Relaxed crystal structures

La9Rh20Si20 (P4/m), no spin, relaxed in r2SCAN:
{"group": "P4/m", "cell": {"a": 9.188, "c": 10.341}, "sites": [["La", "4j", 0.4, 0.8028, 0], ["La", "4k", 0.3024, 0.1006, 0.5], ["La", "1d", 0.5, 0.5, 0.5], ["Rh", "8l", 0.1982, 0.9009, 0.2492], ["Rh", "8l", 0.4005, 0.2996, 0.2485], ["Rh", "4i", 0, 0.5, 0.248], ["Si", "2g", 0, 0, 0.3721], ["Si", "8l", 0.3987, 0.8004, 0.3657], ["Si", "8l", 0.2963, 0.0993, 0.1285], ["Si", "2h", 0.5, 0.5, 0.127]]}

LaRhGe (I41md), no spin, relaxed in r2SCAN:
{"group": "I4_1md", "cell": {"a": 4.378, "c": 14.168}, "sites": [["La", "4a", 0, 0, 0], ["Rh", "4a", 0, 0, 0.4056], ["Ge", "4a", 0, 0, 0.5787]]}

LaRhZn (Pnma), relaxed in r2SCAN:
{"group": "Pnma", "cell": {"a": 7.465, "b": 4.022, "c": 16.467}, "sites": [["La", "4c", 0.0482, 0.25, 0.2176], ["La", "4c", 0.1739, 0.25, 0.4408], ["Rh", "4c", 0.2371, 0.25, 0.0672], ["Rh", "4c", 0.2492, 0.25, 0.8168], ["Zn", "4c", 0.1273, 0.25, 0.6479], ["Zn", "4c", 0.4987, 0.25, 0.5585]]}
